Relaxed structures: F-43m ZnTe(100) on Pm-3m BaZrO3(100)

2 cells of ZnTe(100) on 2 of BaZrO3(100), with [001] along [011]; the film is strained by −2.5% and −2.5% in the plane and +2.8% along its normal. The learned potential PET-MAD placed the film on the substrate, for up to three pairs of terminations. DFT then relaxed up to 6 Å on each side of the interface, with the rest of the substrate held and the rest of the film rigid, and the same atoms of each slab alone.

The interface (10 Ba, 30 O, 12 Te, 12 Zn and 10 Zr atoms), relaxed in r2SCAN+rVV10:
74
Lattice="4.1947 4.1947 0 -4.1947 4.1947 0 0 0 51.2" pbc="T T F"
O 2.089 2.092 6.773
O 2.089 6.287 6.773
Ba -4.188 4.197 6.923
Ba 0.007 4.197 6.923
Zr -2.097 2.097 8.814
O -0.001 2.091 8.84
O -2.1 4.192 8.84
O 2.095 4.192 8.84
Zr -2.097 6.291 8.814
O -0.001 6.285 8.84
Ba -4.195 4.194 10.988
Ba 0 4.194 10.988
O -2.098 6.291 10.965
O 2.097 6.29 10.965
Zr -2.097 2.097 13.055
O 0 2.097 13.055
Zr 2.097 2.097 13.055
O -2.097 4.195 13.055
O 2.097 4.195 13.055
O 0 6.292 13.055
Ba 0 0 15.152
O -2.097 2.097 15.152
O 2.097 2.097 15.152
Ba 0 4.195 15.152
Zr -2.097 2.097 17.249
O 0 2.097 17.249
Zr 2.097 2.097 17.249
O -2.097 4.195 17.249
O 2.097 4.195 17.249
O 0 6.292 17.249
Ba 0 0 19.346
O -2.097 2.097 19.346
O 2.097 2.097 19.346
Ba 0 4.195 19.346
Zr -2.098 2.105 21.428
O 0.001 2.089 21.424
O -2.088 4.194 21.365
Zr -2.098 6.285 21.428
O 0.001 6.299 21.423
O 2.092 4.194 21.509
O -2.096 2.252 23.538
O -2.095 6.137 23.538
Ba -4.171 4.195 23.566
Ba -0.029 4.195 23.567
O 2.099 4.195 25.339
O 0.004 2.097 25.471
Zr 2.093 2.167 25.545
Zr 2.093 6.223 25.545
O 0.003 6.292 25.471
O -2.092 4.195 25.804
Zn -2.075 4.195 27.733
Te 2.116 2.332 28.694
Te 2.117 6.057 28.694
Zn 0.02 2.095 30.255
Zn 0.02 6.291 30.254
Te -4.166 4.193 31.819
Te 0.006 4.193 31.819
Zn -2.08 4.193 33.378
Zn 2.115 4.193 33.378
Te -2.08 2.096 34.942
Te -2.08 6.291 34.942
Zn 0.018 2.096 36.507
Zn 0.018 6.291 36.507
Te -4.177 4.193 38.071
Te 0.018 4.193 38.071
Zn -2.08 4.193 39.636
Zn 2.115 4.193 39.636
Te -2.082 2.081 41.203
Te -2.084 6.303 41.203
Zn 0.015 2.092 42.781
Zn 0.015 6.29 42.778
Te -3.864 4.189 44.411
Te -0.311 4.193 44.405
Zn 2.105 4.198 44.461

The strained slab of F-43m ZnTe(100) alone (12 Te and 12 Zn atoms), relaxed in r2SCAN+rVV10:
24
Lattice="4.1947 4.1947 0 -4.1947 4.1947 0 0 0 30.24" pbc="T T F"
Te 2.116 2.42 7.221
Zn -2.081 4.196 7.166
Te 2.12 5.973 7.217
Zn 0.019 2.096 8.848
Zn 0.021 6.288 8.844
Te -4.161 4.191 10.429
Te 0.001 4.194 10.429
Zn -2.08 4.191 11.991
Zn 2.114 4.191 11.991
Te -2.08 2.093 13.556
Te -2.08 6.288 13.556
Zn 0.017 2.093 15.12
Zn 0.017 6.288 15.12
Te -4.178 4.191 16.684
Te 0.017 4.191 16.684
Zn -2.08 4.191 18.249
Zn 2.114 4.191 18.249
Te -2.084 6.301 19.816
Te 2.112 6.274 19.816
Zn 0.014 2.09 21.394
Zn 0.014 6.288 21.391
Te -3.865 4.187 23.024
Te -0.312 4.19 23.018
Zn 2.105 4.196 23.074

The interface (10 Ba, 30 O, 12 Te, 12 Zn and 10 Zr atoms), relaxed in r2SCAN+rVV10:
74
Lattice="4.1947 4.1947 0 -4.1947 4.1947 0 0 0 51.2" pbc="T T F"
O 0.002 2.095 6.82
O -2.094 4.192 6.821
O 2.101 4.192 6.821
Zr -2.099 6.288 6.848
O 0.002 6.289 6.82
Zr 2.095 6.288 6.848
O -2.095 2.096 8.83
Ba -0.002 4.192 8.755
Ba 4.193 4.192 8.755
O -2.095 6.29 8.83
O 0.001 2.095 10.941
O -2.094 4.194 10.943
O 2.1 4.194 10.943
O 0.001 6.289 10.941
Zr 2.095 2.096 10.95
Zr 2.095 6.291 10.95
Ba 0 0 13.026
O -2.097 2.097 13.026
O 2.097 2.097 13.026
Ba 0 4.195 13.026
Zr -2.097 2.097 15.123
O 0 2.097 15.123
Zr 2.097 2.097 15.123
O -2.097 4.195 15.123
O 2.097 4.195 15.123
O 0 6.292 15.123
Ba 0 0 17.22
O -2.097 2.097 17.22
O 2.097 2.097 17.22
Ba 0 4.195 17.22
Zr -2.097 2.097 19.318
O 0 2.097 19.318
Zr 2.097 2.097 19.318
O -2.097 4.195 19.318
O 2.097 4.195 19.318
O 0 6.292 19.318
O -2.037 2.088 21.424
O 2.068 2.097 21.398
Ba -0.013 4.202 21.392
Ba 4.183 4.197 21.392
O 0.014 6.401 23.409
O -2.006 4.179 23.505
O 1.975 4.208 23.528
Zr 2.065 6.292 23.5
O -0.026 1.995 23.638
Zr 2.068 2.094 23.554
Ba 4.089 4.134 25.526
Ba -0.096 4.238 25.521
O -1.826 6.285 25.508
O 1.992 6.3 25.675
Zn 1.977 6.296 27.59
Te 1.934 3.986 28.622
Te -2.262 4.413 28.621
Zn -0.161 4.202 30.215
Zn 4.036 4.191 30.217
Te -0.175 2.1 31.769
Te -0.162 6.294 31.776
Zn 1.928 2.1 33.33
Zn 1.928 6.294 33.33
Te -2.266 4.197 34.894
Te 1.928 4.197 34.894
Zn -0.169 4.197 36.459
Zn 4.026 4.197 36.459
Te -0.169 2.1 38.023
Te -0.169 6.294 38.023
Zn 1.928 2.1 39.587
Zn 1.928 6.294 39.587
Te -2.271 4.21 41.154
Te 1.926 4.183 41.155
Zn -0.172 4.197 42.73
Zn 4.023 4.194 42.733
Te -0.498 2.099 44.357
Zn 1.919 2.105 44.413
Te 0.144 6.29 44.363

The interface (10 Ba, 30 O, 12 Te, 12 Zn and 10 Zr atoms), relaxed in r2SCAN+rVV10:
74
Lattice="4.1947 4.1947 0 -4.1947 4.1947 0 0 0 56" pbc="T T F"
O 0.002 2.095 7.586
O -2.094 4.192 7.587
O 2.101 4.192 7.587
Zr -2.099 6.288 7.614
O 0.002 6.289 7.586
Zr 2.095 6.288 7.614
Ba -0.002 4.192 9.521
Ba 4.193 4.192 9.521
O -2.095 2.096 9.596
O -2.095 6.29 9.596
O 0.001 2.095 11.707
Zr 2.095 2.096 11.716
O -2.094 4.194 11.708
O 2.1 4.194 11.708
O 0.001 6.289 11.707
Zr 2.095 6.291 11.716
Ba 0 0 13.791
O -2.097 2.097 13.791
O 2.097 2.097 13.791
Ba 0 4.195 13.791
Zr -2.097 2.097 15.889
O 0 2.097 15.889
Zr 2.097 2.097 15.889
O -2.097 4.195 15.889
O 2.097 4.195 15.889
O 0 6.292 15.889
Ba 0 0 17.986
O -2.097 2.097 17.986
O 2.097 2.097 17.986
Ba 0 4.195 17.986
Zr -2.097 2.097 20.084
O 0 2.097 20.084
Zr 2.097 2.097 20.084
O -2.097 4.195 20.084
O 2.097 4.195 20.084
O 0 6.292 20.084
O -2.071 2.088 22.176
O 2.052 2.096 22.182
Ba -0.006 4.199 22.154
Ba 4.189 4.196 22.153
O -0.022 6.466 24.209
Zr 2.08 2.09 24.292
O -1.934 4.193 24.286
O 1.896 4.184 24.302
Zr 2.082 6.286 24.334
O -0.01 1.91 24.382
Ba -0.025 4.248 26.283
O 1.924 6.304 26.349
Ba -0.021 8.304 26.285
O -1.944 6.284 26.36
Te 1.578 2.081 28.889
Zn 0.086 2.075 30.98
Zn -1.343 6.271 31.067
Te -0.735 4.138 32.42
Te 3.461 4.209 32.421
Zn -2.841 4.144 34.003
Zn 1.354 4.201 34.003
Te 1.362 2.075 35.563
Te 1.362 6.27 35.563
Zn -0.736 2.075 37.128
Zn -0.736 6.27 37.128
Te -0.736 4.173 38.692
Te 3.459 4.173 38.692
Zn -2.833 4.173 40.257
Zn 1.362 4.173 40.257
Te 1.362 2.075 41.821
Te 1.362 6.27 41.821
Zn -0.715 2.074 43.378
Zn -0.755 6.272 43.378
Te -0.741 4.171 44.953
Te 3.46 4.173 44.96
Zn -2.831 3.617 46.412
Zn 1.358 4.717 46.406
Te 1.351 6.259 48.354

The strained slab of F-43m ZnTe(100) alone (12 Te and 12 Zn atoms), relaxed in r2SCAN+rVV10:
24
Lattice="4.1947 4.1947 0 -4.1947 4.1947 0 0 0 33.6" pbc="T T F"
Te 1.267 2.057 7.119
Zn -0.272 2.073 9.067
Zn -1.39 6.269 9.069
Te -0.831 4.169 10.536
Te 3.362 4.17 10.537
Zn -2.929 4.143 12.113
Zn 1.265 4.184 12.114
Te 1.265 2.067 13.672
Te 1.265 6.261 13.672
Zn -0.833 2.067 15.236
Zn -0.833 6.261 15.236
Te -0.833 4.164 16.801
Te 3.362 4.164 16.801
Zn -2.93 4.164 18.365
Zn 1.265 4.164 18.365
Te 1.265 2.067 19.93
Te 1.265 6.261 19.93
Zn -0.812 2.065 21.487
Zn -0.852 6.264 21.486
Te -0.838 4.162 23.061
Te 3.363 4.164 23.069
Zn -2.928 3.608 24.521
Zn 1.261 4.709 24.514
Te 1.254 6.251 26.463
